Relaxed crystal structures

CuFeNbO6 (Pmmm), relaxed in r2SCAN+U:
{"group": "Pmmm", "cell": {"a": 5.83, "b": 6.233, "c": 6.606}, "sites": [["Cu", "2i", 0.2491, 0, 0], ["Fe", "1e", 0, 0.5, 0], ["Fe", "1f", 0.5, 0.5, 0], ["Nb", "2l", 0.2515, 0.5, 0.5], ["O", "2m", 0, 0.1835, 0], ["O", "2n", 0, 0.2947, 0.5], ["O", "2o", 0.5, 0.18, 0], ["O", "2p", 0.5, 0.2931, 0.5], ["O", "4x", 0.2628, 0.5, 0.1873]]}

CuFeNbO6 (P42nm), relaxed in r2SCAN+U:
{"group": "P4_2nm", "cell": {"a": 4.612, "c": 8.897}, "sites": [["Cu", "2a", 0, 0, 0], ["Fe", "2a", 0, 0, 0.3331], ["Nb", "2a", 0, 0, 0.668], ["O", "4c", 0.191, 0.191, 0.1684], ["O", "4c", 0.194, 0.194, 0.4973], ["O", "4c", 0.1959, 0.1959, 0.8345]]}

CuFeNbO6 (P222), relaxed in r2SCAN+U:
{"group": "P222", "cell": {"a": 7.216, "b": 7.3, "c": 7.522}, "sites": [["Cu", "1c", 0, 0.5, 0], ["Cu", "1e", 0.5, 0.5, 0], ["Cu", "1f", 0.5, 0, 0.5], ["Cu", "1g", 0, 0.5, 0.5], ["Fe", "4u", 0.2501, 0.2608, 0.2549], ["Nb", "4u", 0.7574, 0.2188, 0.2435], ["O", "4u", 0.0082, 0.1952, 0.3024], ["O", "4u", 0.3004, 0.0197, 0.1866], ["O", "4u", 0.1787, 0.3241, -0.0046], ["O", "4u", 0.4968, 0.3261, 0.1793], ["O", "4u", 0.1857, 0.4965, 0.3299], ["O", "4u", 0.327, 0.1832, 0.5074]]}

CuFeNbO6 (P21), relaxed in r2SCAN+U:
{"group": "P112_1", "cell": {"a": 29.676, "b": 5.629, "c": 4.977, "gamma": 94.58}, "sites": [["Fe", "2a", 0.0356, 0.4304, 0.2373], ["Fe", "2a", 0.0351, 0.1063, 0.7384], ["Nb", "2a", 0.1161, 0.9902, 0.2457], ["Nb", "2a", 0.115, 0.6231, 0.7467], ["Fe", "2a", 0.1934, 0.5114, 0.248], ["Fe", "2a", 0.1947, 0.1719, 0.75], ["Nb", "2a", 0.2783, 1.0833, 0.2534], ["Nb", "2a", 0.2689, 0.6953, 0.7628], ["O", "2a", 0.0041, 0.1425, 0.4129], ["O", "2a", 0.0037, 0.3583, 0.9058], ["O", "2a", 0.0744, 0.1662, 0.0598], ["O", "2a", 0.0752, 0.4077, 0.5626], ["O", "2a", 0.0806, 0.9099, 0.5736], ["O", "2a", 0.081, 0.6745, 0.0712], ["O", "2a", 0.1525, 0.9344, 0.9219], ["O", "2a", 0.1516, 0.7151, 0.4207], ["O", "2a", 0.1586, 0.2121, 0.412], ["O", "2a", 0.1589, 0.4414, 0.9123], ["O", "2a", 0.233, 0.2493, 0.0807], ["O", "2a", 0.2297, 0.4767, 0.576], ["O", "2a", 0.2405, 0.9867, 0.5793], ["O", "2a", 0.24, 0.7542, 0.0957], ["O", "2a", 0.3132, 0.9886, 0.9444], ["O", "2a", 0.314, 0.8211, 0.4691], ["O", "2a", 0.3193, 0.3072, 0.3991], ["O", "2a", 0.3135, 0.4994, 0.8739], ["Cu", "2a", 0.3589, 0.9512, 0.6909], ["Cu", "2a", 0.3591, 0.444, 0.6522], ["O", "2a", 0.401, 0.974, 0.4175], ["O", "2a", 0.4045, 0.9827, 0.9356], ["O", "2a", 0.4054, 0.4764, 0.4103], ["O", "2a", 0.4013, 0.4821, 0.926], ["Cu", "2a", 0.3992, 0.7268, 0.173], ["Cu", "2a", 0.4004, 0.2286, 0.1718], ["O", "2a", 0.5039, 0.2591, 0.543], ["O", "2a", 0.4965, 0.2383, 0.3059]]}

CuFeNbO6 (P-1), relaxed in r2SCAN+U:
{"group": "P-1", "cell": {"a": 3.83, "b": 6.511, "c": 20.456, "alpha": 87.17, "beta": 84.83, "gamma": 73.24}, "sites": [["Cu", "2i", 0.2302, -0.009, 0.0484], ["Cu", "2i", 0.2474, 0.1414, 0.865], ["Fe", "2i", 0.179, 0.8983, 0.2398], ["Fe", "2i", 0.2028, 0.5369, 0.5576], ["Nb", "2i", 0.1016, 0.8751, 0.4258], ["Nb", "2i", 0.1242, 0.5232, 0.7388], ["O", "2i", 0.0267, 0.2068, 0.23], ["O", "2i", 0.0553, 0.8457, 0.5428], ["O", "2i", 0.1217, 0.3846, 0.0695], ["O", "2i", 0.1324, 0.8998, 0.3374], ["O", "2i", 0.1387, 0.5252, 0.8935], ["O", "2i", 0.1506, 0.5536, 0.6516], ["O", "2i", 0.2393, 0.8806, 0.1378], ["O", "2i", 0.254, 0.0374, 0.9544], ["O", "2i", 0.2544, 0.5387, 0.4538], ["O", "2i", 0.2727, 0.1887, 0.7709], ["O", "2i", 0.3486, 0.5484, 0.245], ["O", "2i", 0.3678, 0.1977, 0.5639]]}
